Relaxed structures: R-3m NiCl2(0001) on R-3m CuInO2(01-12)

2 cells of NiCl2(0001) on 1 of CuInO2(01-12), with [2-1-10] along [2-1-10]; the film is strained by +2.1% and −4.3% in the plane and +1.2% along its normal. The learned potential PET-MAD placed the film on the substrate, for up to three pairs of terminations. DFT then relaxed up to 6 Å on each side of the interface, with the rest of the substrate held and the rest of the film rigid, and the same atoms of each slab alone.

The interface (16 Cl, 9 Cu, 9 In, 8 Ni and 18 O atoms), relaxed in r2SCAN+rVV10:
60
Lattice="3.2993 0 0 0 6.0915 0 0 0 60.48" pbc="T T F"
O 0 0.641 7.587
In 1.65 1.771 8.188
Cu 0.001 5.005 8.183
O 0.001 3.211 8.61
O 1.65 1.597 10.336
In 0 2.924 10.799
Cu 1.652 5.954 10.899
O 1.65 4.205 11.393
O 0 2.47 12.946
Cu 0 0.731 13.519
In 1.65 3.776 13.519
O 0 5.083 14.091
O 1.65 3.364 15.66
Cu 1.65 1.624 16.233
In 0 4.67 16.233
O 1.65 5.976 16.805
O 0 4.257 18.374
Cu 0 2.518 18.947
In 1.65 5.563 18.947
O 0 0.778 19.519
O 1.65 5.151 21.088
In 0 0.365 21.661
Cu 1.65 3.411 21.661
O 1.65 1.672 22.233
O 0 6.044 23.802
In 1.65 1.259 24.375
Cu 0 4.304 24.375
O 0 2.565 24.947
O 1.649 0.836 26.509
Cu 1.649 5.18 27.026
In 3.298 2.127 27.095
O 1.648 3.442 27.577
O 3.297 1.808 29.283
Cu 3.297 0.018 29.676
In 1.648 3.227 29.731
O 3.298 4.386 30.248
Cl 0.068 0.026 32.911
Cl 1.713 3.042 32.878
Ni 0.066 4.096 34.23
Ni 1.716 1.037 34.258
Cl 0.066 2.087 35.577
Cl 1.716 5.112 35.573
Cl 1.716 1.025 38.674
Cl 0.067 4.071 38.674
Ni 0.067 2.04 40.009
Ni 1.716 5.086 40.009
Cl 0.067 0.01 41.344
Cl 1.716 3.056 41.344
Cl 0.067 2.04 44.441
Cl 1.716 5.086 44.441
Ni 0.067 0.01 45.776
Ni 1.716 3.056 45.776
Cl 1.716 1.025 47.111
Cl 0.067 4.071 47.111
Cl 0.067 0.01 50.209
Cl 1.716 3.056 50.209
Ni 1.716 1.025 51.543
Ni 0.067 4.071 51.543
Cl 0.067 2.04 52.878
Cl 1.716 5.086 52.878

The strained slab of R-3m NiCl2(0001) alone (16 Cl and 8 Ni atoms), relaxed in r2SCAN+rVV10:
24
Lattice="3.2993 0 0 0 6.0915 0 0 0 33.6" pbc="T T F"
Cl 0.067 0.018 6.812
Cl 1.715 3.063 6.812
Ni 1.716 1.045 8.149
Ni 0.065 4.09 8.149
Cl 0.067 2.073 9.486
Cl 1.715 5.119 9.486
Cl 1.717 1.044 12.582
Cl 0.067 4.089 12.582
Ni 0.067 2.059 13.916
Ni 1.717 5.104 13.916
Cl 0.067 0.028 15.251
Cl 1.717 3.074 15.251
Cl 0.067 2.059 18.349
Cl 1.717 5.104 18.349
Ni 0.067 0.028 19.684
Ni 1.717 3.074 19.684
Cl 1.717 1.044 21.018
Cl 0.067 4.089 21.018
Cl 0.067 0.028 24.116
Cl 1.717 3.074 24.116
Ni 1.717 1.044 25.451
Ni 0.067 4.089 25.451
Cl 0.067 2.059 26.786
Cl 1.717 5.104 26.786
